Relaxed point defects in Na4I2O (I4/mmm)

Each is one defect in a periodic cell, named by the atoms that it adds and removes. Nearby atoms may have rearranged, and its site needn't be the most stable one. Unless it was free, the lattice is the bulk crystal's, which may come from another functional.

One interstitial H atom (HI14Na28O7, charge +1), loosely relaxed in r2SCAN+rVV10:
50
Lattice="9.2167 -4.6083 0 2.3042 6.9125 -7.8929 2.3042 6.9125 7.8929" pbc="T T T"
Na 6.912 4.597 -7.867
I 4.518 4.67 -5.55
Na 11.506 2.32 -5.5
I 9.261 4.578 -5.528
I 2.266 2.271 -2.369
I 6.915 2.304 -2.416
I 11.508 2.316 -2.393
I 6.9 6.903 -2.43
I 11.566 6.953 -2.366
Na 4.689 -0.015 -2.266
Na 4.612 4.609 -2.267
Na 9.203 4.621 -2.263
Na 4.596 9.18 -2.276
Na 9.227 0.055 -2.245
Na 9.171 9.181 -2.24
Na 2.398 -0.005 -0.032
O 4.649 -0.013 -0.008
Na 6.94 0.045 0.028
O 9.238 0.096 0.021
Na 4.633 2.303 -0.033
Na 9.193 2.36 -0.024
O 4.609 4.599 -0.01
Na 6.898 4.599 -0.018
O 9.196 4.637 -0.004
Na 11.494 4.622 -0.012
Na 2.328 4.685 -0.004
Na 4.624 6.899 -0.014
Na 9.102 6.905 0.017
O 4.584 9.195 -0.013
Na 6.86 9.2 -0.007
O 9.122 9.207 0.038
Na 4.595 11.438 -0.022
O 4.622 13.809 -0.007
Na 9.332 -2.093 0.114
Na 11.312 9.095 0.143
Na 4.621 4.583 2.243
Na 4.593 9.211 2.249
Na 4.648 0.023 2.262
Na 9.219 0.13 2.291
Na 9.202 4.62 2.255
I 2.316 6.941 2.272
Na 9.071 9.228 2.311
I 2.286 2.286 2.376
I 6.914 2.324 2.432
I 6.883 6.896 2.442
I 11.528 6.919 2.396
Na 2.466 6.765 5.262
I 4.625 4.588 5.512
I 9.368 4.464 5.631
H 11.004 2.81 7.29

One interstitial H atom (HI14Na28O7, charge -1), loosely relaxed in r2SCAN+rVV10:
50
Lattice="9.2167 -4.6083 0 2.3042 6.9125 -7.8929 2.3042 6.9125 7.8929" pbc="T T T"
Na 11.477 2.235 -5.635
Na 6.912 6.893 -5.637
I 4.609 4.6 -5.472
I 9.196 4.563 -5.535
I 11.527 6.916 -2.876
I 2.327 2.275 -2.364
I 6.886 2.335 -2.355
I 2.336 6.95 -2.368
I 6.912 6.918 -2.422
Na 4.609 4.602 -2.259
Na 9.267 4.665 -2.26
Na 9.238 9.154 -2.26
Na 4.573 9.264 -2.262
Na 9.228 0.008 -2.175
Na 9.206 -2.334 -0.001
O 0.033 0.004 0
Na 2.31 -0.036 -0.004
O 4.621 -0.025 0
Na 6.915 0.006 -0.002
O 9.226 0 -0.011
Na 4.615 2.291 -0.004
Na 9.229 2.331 -0.002
Na 2.318 4.604 0
O 4.606 4.61 0.001
O 9.198 4.599 -0.004
Na 6.922 4.65 0
Na 11.529 4.775 -0.004
Na 4.593 6.92 -0.003
Na 9.391 6.914 -0.002
H 11.549 6.937 -0.006
Na 11.524 9.027 0.004
O 4.641 9.197 -0.006
Na 6.911 9.202 -0.001
O 9.186 9.222 -0.001
Na 4.429 11.514 -0.001
Na 9.231 11.488 -0.003
Na 9.218 0.009 2.152
Na 4.574 9.267 2.25
Na 4.609 4.603 2.259
Na 9.272 4.668 2.254
Na 9.241 9.151 2.255
I 2.331 2.27 2.359
I 6.883 2.339 2.354
I 6.907 6.916 2.417
I 2.337 6.955 2.361
I 11.526 6.915 2.904
I 4.605 4.594 5.465
I 9.199 4.562 5.534
Na 11.482 2.241 5.635
Na 6.916 6.889 5.638

One interstitial H atom (HI14Na28O7, atomic moments summing to 0.3 μB), loosely relaxed in r2SCAN+rVV10:
50
Lattice="9.2167 -4.6083 0 2.3042 6.9125 -7.8929 2.3042 6.9125 7.8929" pbc="T T T"
O 2.425 6.82 -7.389
I 4.633 4.596 -5.46
I 9.21 4.588 -5.497
Na 2.337 6.885 -5.255
I 2.327 2.331 -2.417
I 6.923 2.308 -2.42
I 6.885 6.938 -2.428
I 11.472 6.884 -2.422
Na 9.197 -0.054 -2.253
I 11.515 2.302 -2.276
Na 4.615 4.597 -2.269
Na 9.195 4.623 -2.275
Na 4.607 9.25 -2.272
Na 4.609 -2.291 -0.012
Na 2.373 -0.017 0.037
O 4.628 0.017 -0.006
Na 6.914 -0.004 -0.045
O 9.215 0.001 0.011
Na 4.628 2.317 -0.013
Na 9.175 2.316 -0.025
Na 2.315 4.602 -0.018
O 4.613 4.616 -0.018
Na 6.904 4.617 -0.036
O 9.195 4.619 -0.021
Na 11.499 4.636 -0.018
Na 4.632 6.927 -0.031
Na 9.176 6.917 -0.036
O 4.598 9.226 -0.013
Na 6.899 9.23 -0.018
O 9.186 9.226 0.008
Na 4.624 11.476 0.034
Na 9.263 -2.264 0.124
Na 11.442 9.182 0.087
Na 4.628 4.614 2.239
Na 9.162 4.639 2.224
I 2.313 6.924 2.16
Na 4.618 9.222 2.249
Na 4.639 0.022 2.258
Na 9.205 0.023 2.272
Na 9.167 9.19 2.27
I 2.337 2.334 2.399
I 6.909 2.311 2.384
I 6.87 6.942 2.353
I 11.501 6.903 2.409
Na 11.357 2.45 5.059
I 9.077 4.741 5.367
I 4.555 4.647 5.495
Na 6.899 2.341 5.635
Na 6.866 6.941 5.609
H 11.385 2.425 7.446
